Relaxed structures from a DFT study of MeOH adsorbed on bare Co(0001)

They can include metastable forms and reference structures, such as a clean host or a free molecule. Learned potentials proposed many of the starting structures, and made any amorphous part.

A slab (CCo64H4O, net moment 115.3 μB), relaxed in r2SCAN+rVV10 with the first 32 atoms held:
70
Lattice="9.8533 0 0 -4.9267 8.5332 0 0 0 23" pbc="T T F"
Co 0 1.422 5
Co 2.463 1.422 5
Co 4.927 1.422 5
Co 7.39 1.422 5
Co -1.232 3.555 5
Co 1.232 3.555 5
Co 3.695 3.555 5
Co 6.158 3.555 5
Co -2.463 5.689 5
Co 0 5.689 5
Co 2.463 5.689 5
Co 4.927 5.689 5
Co -3.695 7.822 5
Co -1.232 7.822 5
Co 1.232 7.822 5
Co 3.695 7.822 5
Co 1.232 0.711 7.001
Co 3.695 0.711 7.001
Co 6.158 0.711 7.001
Co 8.622 0.711 7.001
Co 0 2.844 7.001
Co 2.463 2.844 7.001
Co 4.927 2.844 7.001
Co 7.39 2.844 7.001
Co -1.232 4.978 7.001
Co 1.232 4.978 7.001
Co 3.695 4.978 7.001
Co 6.158 4.978 7.001
Co -2.463 7.111 7.001
Co 0 7.111 7.001
Co 2.463 7.111 7.001
Co 4.927 7.111 7.001
Co -0.056 1.436 9.087
Co 2.423 1.447 9.052
Co 4.888 1.446 9.056
Co 7.366 1.436 9.088
Co -1.272 3.583 9.053
Co 1.195 3.577 9.052
Co 3.656 3.579 9.068
Co 6.117 3.578 9.055
Co -2.504 5.712 9.064
Co -0.04 5.712 9.063
Co 2.426 5.709 9.051
Co 4.884 5.711 9.054
Co -3.731 7.843 9.052
Co -1.272 7.844 9.064
Co 1.187 7.844 9.052
Co 3.655 7.865 9.086
Co 1.214 0.728 10.969
Co 3.66 0.729 10.987
Co 6.111 0.726 10.976
Co -0.025 2.88 10.97
Co 2.43 2.863 10.989
Co 4.893 2.863 10.99
Co 7.35 2.878 10.973
Co -1.265 4.999 10.991
Co 1.199 4.996 10.989
Co 3.661 5 10.995
Co 6.124 4.998 10.988
Co -2.498 7.13 10.992
Co -0.034 7.128 10.991
Co 2.42 7.109 10.964
Co 4.899 7.114 10.969
Co 8.591 0.73 11.142
O 8.507 0.673 13.272
H 3.524 8.264 13.48
H -0.322 2.338 13.836
H 0.658 0.854 13.864
C -0.324 1.278 14.087
H -0.571 1.146 15.142

A slab (CCo64H4O, net moment 115.3 μB), relaxed in r2SCAN+rVV10 with the first 32 atoms held:
70
Lattice="9.8533 0 0 -4.9267 8.5332 0 0 0 23" pbc="T T F"
Co 0 1.422 5
Co 2.463 1.422 5
Co 4.927 1.422 5
Co 7.39 1.422 5
Co -1.232 3.555 5
Co 1.232 3.555 5
Co 3.695 3.555 5
Co 6.158 3.555 5
Co -2.463 5.689 5
Co 0 5.689 5
Co 2.463 5.689 5
Co 4.927 5.689 5
Co -3.695 7.822 5
Co -1.232 7.822 5
Co 1.232 7.822 5
Co 3.695 7.822 5
Co 1.232 0.711 7.001
Co 3.695 0.711 7.001
Co 6.158 0.711 7.001
Co 8.622 0.711 7.001
Co 0 2.844 7.001
Co 2.463 2.844 7.001
Co 4.927 2.844 7.001
Co 7.39 2.844 7.001
Co -1.232 4.978 7.001
Co 1.232 4.978 7.001
Co 3.695 4.978 7.001
Co 6.158 4.978 7.001
Co -2.463 7.111 7.001
Co 0 7.111 7.001
Co 2.463 7.111 7.001
Co 4.927 7.111 7.001
Co 3.649 7.842 9.049
Co -0.024 1.435 9.083
Co 2.408 1.436 9.089
Co 4.885 1.446 9.056
Co 7.349 1.447 9.054
Co -1.275 3.578 9.053
Co 1.192 3.583 9.051
Co 3.658 3.577 9.053
Co 6.118 3.578 9.069
Co -2.507 5.711 9.054
Co -0.041 5.712 9.062
Co 2.423 5.712 9.064
Co 4.889 5.708 9.051
Co -1.268 7.844 9.056
Co 1.191 7.845 9.064
Co -3.735 7.865 9.087
Co 3.674 0.731 10.978
Co 6.126 0.73 10.988
Co 8.574 0.727 10.969
Co -0.042 2.877 10.968
Co 2.437 2.881 10.97
Co 4.891 2.864 10.992
Co 7.357 2.861 10.991
Co -1.266 4.996 10.987
Co 1.198 4.998 10.989
Co 3.661 4.998 10.99
Co 6.122 4.998 10.994
Co -2.492 7.113 10.973
Co -0.033 7.129 10.989
Co 2.431 7.13 10.993
Co 4.88 7.11 10.963
Co 1.196 0.73 11.141
O 1.224 0.618 13.273
H -4.28 8.406 13.484
H 1.561 2.542 13.844
H -0.153 2.072 13.899
C 0.87 1.742 14.103
H 0.988 1.474 15.154

A slab (CCo64H4O, net moment 115.6 μB), relaxed in r2SCAN+rVV10 with the first 32 atoms held:
70
Lattice="9.8533 0 0 -4.9267 8.5332 0 0 0 23" pbc="T T F"
Co 0 1.422 5
Co 2.463 1.422 5
Co 4.927 1.422 5
Co 7.39 1.422 5
Co -1.232 3.555 5
Co 1.232 3.555 5
Co 3.695 3.555 5
Co 6.158 3.555 5
Co -2.463 5.689 5
Co 0 5.689 5
Co 2.463 5.689 5
Co 4.927 5.689 5
Co -3.695 7.822 5
Co -1.232 7.822 5
Co 1.232 7.822 5
Co 3.695 7.822 5
Co 1.232 0.711 7.001
Co 3.695 0.711 7.001
Co 6.158 0.711 7.001
Co 8.622 0.711 7.001
Co 0 2.844 7.001
Co 2.463 2.844 7.001
Co 4.927 2.844 7.001
Co 7.39 2.844 7.001
Co -1.232 4.978 7.001
Co 1.232 4.978 7.001
Co 3.695 4.978 7.001
Co 6.158 4.978 7.001
Co -2.463 7.111 7.001
Co 0 7.111 7.001
Co 2.463 7.111 7.001
Co 4.927 7.111 7.001
Co -0.047 5.715 9.044
Co 2.428 5.715 9.044
Co -3.736 7.84 9.045
Co 4.887 1.444 9.059
Co 7.345 1.443 9.059
Co -0.048 1.462 9.071
Co 2.426 1.463 9.072
Co -1.263 3.575 9.07
Co 1.19 3.571 9.122
Co 3.643 3.577 9.072
Co 6.116 3.579 9.051
Co -2.508 5.71 9.065
Co 4.888 5.709 9.065
Co -1.278 7.848 9.054
Co 1.19 7.848 9.062
Co 3.658 7.847 9.053
Co 1.196 0.684 10.938
Co 3.658 0.726 10.983
Co 6.123 0.74 10.991
Co 8.588 0.725 10.983
Co 4.882 2.869 10.98
Co 7.365 2.868 10.98
Co -1.267 5.003 10.983
Co 3.66 5.004 10.985
Co 6.123 4.983 10.994
Co 1.197 5.063 10.952
Co -2.495 7.127 10.993
Co -0.039 7.144 10.981
Co 2.433 7.144 10.982
Co 4.888 7.127 10.993
Co -0.036 2.852 11.109
Co 2.429 2.852 11.11
O 1.189 2.874 13.002
H 1.181 1.981 13.375
H 1.203 4.837 13.565
C 1.179 3.866 14.059
H 0.262 3.77 14.641
H 2.065 3.745 14.681

A slab (CCo64H4O, net moment 115.3 μB), relaxed in r2SCAN+rVV10 with the first 32 atoms held:
70
Lattice="9.8533 0 0 -4.9267 8.5332 0 0 0 23" pbc="T T F"
Co 0 1.422 5
Co 2.463 1.422 5
Co 4.927 1.422 5
Co 7.39 1.422 5
Co -1.232 3.555 5
Co 1.232 3.555 5
Co 3.695 3.555 5
Co 6.158 3.555 5
Co -2.463 5.689 5
Co 0 5.689 5
Co 2.463 5.689 5
Co 4.927 5.689 5
Co -3.695 7.822 5
Co -1.232 7.822 5
Co 1.232 7.822 5
Co 3.695 7.822 5
Co 1.232 0.711 7.001
Co 3.695 0.711 7.001
Co 6.158 0.711 7.001
Co 8.622 0.711 7.001
Co 0 2.844 7.001
Co 2.463 2.844 7.001
Co 4.927 2.844 7.001
Co 7.39 2.844 7.001
Co -1.232 4.978 7.001
Co 1.232 4.978 7.001
Co 3.695 4.978 7.001
Co 6.158 4.978 7.001
Co -2.463 7.111 7.001
Co 0 7.111 7.001
Co 2.463 7.111 7.001
Co 4.927 7.111 7.001
Co 2.426 1.442 9.054
Co 4.886 1.445 9.062
Co 7.346 1.442 9.052
Co -0.04 1.462 9.09
Co -1.255 3.568 9.084
Co 1.174 3.569 9.087
Co 3.655 3.581 9.052
Co 6.118 3.581 9.053
Co -2.505 5.71 9.053
Co -0.04 5.718 9.051
Co 2.426 5.71 9.053
Co 4.887 5.711 9.069
Co -3.737 7.845 9.056
Co -1.271 7.845 9.064
Co 1.191 7.845 9.063
Co 3.657 7.842 9.053
Co 1.207 0.719 10.977
Co 3.665 0.73 10.99
Co 6.124 0.728 10.99
Co 8.577 0.714 10.97
Co 2.452 2.866 10.965
Co 4.894 2.863 10.988
Co 7.34 2.862 10.969
Co -1.269 5.009 10.969
Co 1.208 5.012 10.97
Co 3.659 4.996 10.995
Co 6.127 4.997 10.99
Co -2.495 7.128 10.987
Co -0.032 7.128 10.992
Co 2.429 7.128 10.989
Co 4.893 7.13 10.991
Co -0.034 2.865 11.143
O 0.077 2.806 13.27
H 0.787 3.42 13.498
H 8.029 2.338 13.819
H -1.449 4.071 13.959
C -1.064 3.059 14.113
H -0.789 2.908 15.158

A slab (CCo64H4O, net moment 115.3 μB), relaxed in r2SCAN+rVV10 with the first 32 atoms held:
70
Lattice="9.8533 0 0 -4.9267 8.5332 0 0 0 23" pbc="T T F"
Co 0 1.422 5
Co 2.463 1.422 5
Co 4.927 1.422 5
Co 7.39 1.422 5
Co -1.232 3.555 5
Co 1.232 3.555 5
Co 3.695 3.555 5
Co 6.158 3.555 5
Co -2.463 5.689 5
Co 0 5.689 5
Co 2.463 5.689 5
Co 4.927 5.689 5
Co -3.695 7.822 5
Co -1.232 7.822 5
Co 1.232 7.822 5
Co 3.695 7.822 5
Co 1.232 0.711 7.001
Co 3.695 0.711 7.001
Co 6.158 0.711 7.001
Co 8.622 0.711 7.001
Co 0 2.844 7.001
Co 2.463 2.844 7.001
Co 4.927 2.844 7.001
Co 7.39 2.844 7.001
Co -1.232 4.978 7.001
Co 1.232 4.978 7.001
Co 3.695 4.978 7.001
Co 6.158 4.978 7.001
Co -2.463 7.111 7.001
Co 0 7.111 7.001
Co 2.463 7.111 7.001
Co 4.927 7.111 7.001
Co -0.056 1.437 9.091
Co 2.422 1.447 9.056
Co 4.886 1.447 9.052
Co 7.367 1.436 9.085
Co -1.271 3.584 9.053
Co 1.194 3.578 9.054
Co 3.654 3.579 9.069
Co 6.116 3.578 9.053
Co -2.504 5.713 9.063
Co -0.04 5.713 9.063
Co 2.426 5.711 9.053
Co 4.884 5.71 9.052
Co -3.731 7.845 9.053
Co -1.272 7.845 9.064
Co 1.186 7.842 9.051
Co 3.654 7.865 9.085
Co 1.211 0.728 10.977
Co 3.663 0.73 10.987
Co 6.11 0.728 10.968
Co -0.026 2.88 10.974
Co 2.429 2.864 10.991
Co 4.893 2.863 10.989
Co 7.349 2.88 10.968
Co -1.265 5 10.991
Co 1.199 4.999 10.989
Co 3.661 5 10.995
Co 6.124 4.996 10.988
Co -2.496 7.128 10.991
Co -0.032 7.13 10.992
Co 2.423 7.114 10.97
Co 4.902 7.11 10.964
Co 8.585 0.731 11.142
O 8.673 0.67 13.273
H 3.73 8.26 13.483
H 7.784 2.412 13.835
H 6.696 1.005 13.888
C 7.71 1.357 14.095
H 7.96 1.216 15.148

A slab (CCo64H4O, net moment 103.7 μB), relaxed in rev-vdW-DF2 with the first 32 atoms held:
70
Lattice="9.8918 0 0 -4.9459 8.5665 0 0 0 23.0897" pbc="T T F"
Co 0 1.428 5.019
Co 2.473 1.428 5.019
Co 4.946 1.428 5.019
Co 7.419 1.428 5.019
Co -1.237 3.569 5.019
Co 1.237 3.569 5.019
Co 3.709 3.569 5.019
Co 6.182 3.569 5.019
Co -2.473 5.711 5.019
Co 0 5.711 5.019
Co 2.473 5.711 5.019
Co 4.946 5.711 5.019
Co -3.709 7.853 5.019
Co -1.237 7.853 5.019
Co 1.237 7.853 5.019
Co 3.709 7.853 5.019
Co 1.237 0.714 7.028
Co 3.709 0.714 7.028
Co 6.182 0.714 7.028
Co 8.656 0.714 7.028
Co 0 2.855 7.028
Co 2.473 2.855 7.028
Co 4.946 2.855 7.028
Co 7.419 2.855 7.028
Co -1.237 4.997 7.028
Co 1.237 4.997 7.028
Co 3.709 4.997 7.028
Co 6.182 4.997 7.028
Co -2.473 7.139 7.028
Co 0 7.139 7.028
Co 2.473 7.139 7.028
Co 4.946 7.139 7.028
Co -0.003 1.414 9.084
Co 2.485 1.424 9.063
Co 4.958 1.424 9.068
Co 7.443 1.414 9.089
Co -1.227 3.565 9.063
Co 1.249 3.562 9.063
Co 3.721 3.563 9.071
Co 6.191 3.561 9.067
Co -2.463 5.705 9.069
Co 0.011 5.705 9.068
Co 2.486 5.702 9.063
Co 4.954 5.703 9.065
Co -3.697 7.845 9.061
Co -1.226 7.846 9.069
Co 1.244 7.848 9.061
Co 3.72 7.864 9.085
Co 1.262 0.707 10.995
Co 3.715 0.71 11.014
Co 6.173 0.706 11.003
Co 0.015 2.869 10.994
Co 2.48 2.852 11.012
Co 4.952 2.852 11.016
Co 7.419 2.869 11.002
Co -1.229 4.996 11.015
Co 1.245 4.992 11.015
Co 3.716 4.994 11.018
Co 6.188 4.995 11.015
Co -2.466 7.134 11.017
Co 0.006 7.132 11.015
Co 2.47 7.113 10.99
Co 4.961 7.117 10.998
Co 8.664 0.714 11.126
O 8.566 0.625 13.269
H 3.577 8.23 13.444
H 0.674 0.835 13.912
H -0.352 2.306 13.915
C -0.331 1.23 14.13
H -0.6 1.051 15.181

A slab (CCo64H4O, net moment 105.8 μB), relaxed in vdW-DF2 with the first 32 atoms held:
70
Lattice="10.2031 0 0 -5.1016 8.8362 0 0 0 23.8165" pbc="T T F"
Co 0 1.472 5.178
Co 2.55 1.472 5.178
Co 5.102 1.472 5.178
Co 7.652 1.472 5.178
Co -1.276 3.681 5.178
Co 1.276 3.681 5.178
Co 3.826 3.681 5.178
Co 6.377 3.681 5.178
Co -2.55 5.891 5.178
Co 0 5.891 5.178
Co 2.55 5.891 5.178
Co 5.102 5.891 5.178
Co -3.826 8.1 5.178
Co -1.276 8.1 5.178
Co 1.276 8.1 5.178
Co 3.826 8.1 5.178
Co 1.276 0.736 7.25
Co 3.826 0.736 7.25
Co 6.377 0.736 7.25
Co 8.928 0.736 7.25
Co 0 2.945 7.25
Co 2.55 2.945 7.25
Co 5.102 2.945 7.25
Co 7.652 2.945 7.25
Co -1.276 5.155 7.25
Co 1.276 5.155 7.25
Co 3.826 5.155 7.25
Co 6.377 5.155 7.25
Co -2.55 7.363 7.25
Co 0 7.363 7.25
Co 2.55 7.363 7.25
Co 5.102 7.363 7.25
Co -3.811 8.091 9.35
Co -0.002 1.456 9.377
Co 2.565 1.468 9.351
Co 5.116 1.467 9.355
Co 7.681 1.457 9.383
Co -1.263 3.676 9.352
Co 1.291 3.673 9.351
Co 3.84 3.674 9.361
Co 6.388 3.672 9.355
Co -2.538 5.883 9.359
Co 0.013 5.883 9.358
Co 2.566 5.88 9.351
Co 5.112 5.881 9.353
Co -1.262 8.092 9.358
Co 1.286 8.093 9.35
Co 3.84 8.111 9.379
Co 1.307 0.727 11.339
Co 6.368 0.727 11.348
Co 0.02 2.958 11.339
Co 7.654 2.959 11.347
Co 2.55 7.334 11.336
Co 5.121 7.339 11.344
Co 3.835 0.73 11.36
Co 2.561 2.94 11.358
Co 5.111 2.94 11.361
Co 1.287 5.147 11.36
Co 3.836 5.149 11.363
Co 6.386 5.15 11.361
Co -1.264 5.152 11.361
Co -2.54 7.356 11.362
Co 0.009 7.355 11.361
Co 8.941 0.734 11.482
O 8.814 0.659 13.765
H 3.613 8.549 13.97
H -0.345 2.299 14.431
H 0.597 0.787 14.495
C -0.382 1.238 14.668
H 9.506 1.095 15.701

A slab (CCo64H4O, net moment 108.5 μB), relaxed in RPBE with the first 32 atoms held:
70
Lattice="10.0524 0 0 -5.0262 8.7056 0 0 0 23.4646" pbc="T T F"
Co 0 1.451 5.101
Co 2.513 1.451 5.101
Co 5.027 1.451 5.101
Co 7.539 1.451 5.101
Co -1.257 3.627 5.101
Co 1.257 3.627 5.101
Co 3.77 3.627 5.101
Co 6.282 3.627 5.101
Co -2.513 5.804 5.101
Co 0 5.804 5.101
Co 2.513 5.804 5.101
Co 5.026 5.804 5.101
Co -3.77 7.98 5.101
Co -1.257 7.98 5.101
Co 1.257 7.98 5.101
Co 3.77 7.98 5.101
Co 1.257 0.725 7.142
Co 3.77 0.725 7.142
Co 6.282 0.725 7.142
Co 8.796 0.725 7.142
Co 0 2.901 7.142
Co 2.513 2.901 7.142
Co 5.027 2.901 7.142
Co 7.539 2.901 7.142
Co -1.257 5.079 7.142
Co 1.257 5.079 7.142
Co 3.77 5.079 7.142
Co 6.282 5.079 7.142
Co -2.513 7.255 7.142
Co 0 7.255 7.142
Co 2.513 7.255 7.142
Co 5.027 7.255 7.142
Co -0.012 1.442 9.244
Co 7.553 1.443 9.247
Co 2.514 1.452 9.219
Co 5.029 1.451 9.222
Co -1.256 3.628 9.219
Co 1.26 3.625 9.218
Co 3.771 3.626 9.226
Co 6.283 3.625 9.22
Co -2.512 5.803 9.224
Co 0.001 5.803 9.223
Co 2.516 5.801 9.217
Co 5.025 5.801 9.219
Co -3.766 7.979 9.217
Co -1.256 7.979 9.224
Co 1.255 7.98 9.218
Co 3.771 7.996 9.243
Co 1.272 0.722 11.179
Co 3.768 0.725 11.192
Co 6.269 0.722 11.185
Co 0.008 2.916 11.178
Co 2.513 2.901 11.192
Co 5.026 2.903 11.193
Co 7.533 2.918 11.181
Co -1.256 5.08 11.193
Co 1.258 5.077 11.192
Co 3.77 5.079 11.196
Co 6.282 5.079 11.194
Co 2.505 7.235 11.173
Co 5.035 7.238 11.178
Co -2.513 7.253 11.195
Co -0.001 7.252 11.192
Co 8.799 0.728 11.312
O 8.649 0.571 13.685
H 3.798 8.326 13.792
H 0.47 1.118 14.514
H -0.818 2.361 14.5
C -0.606 1.298 14.657
H 9.148 1.013 15.678
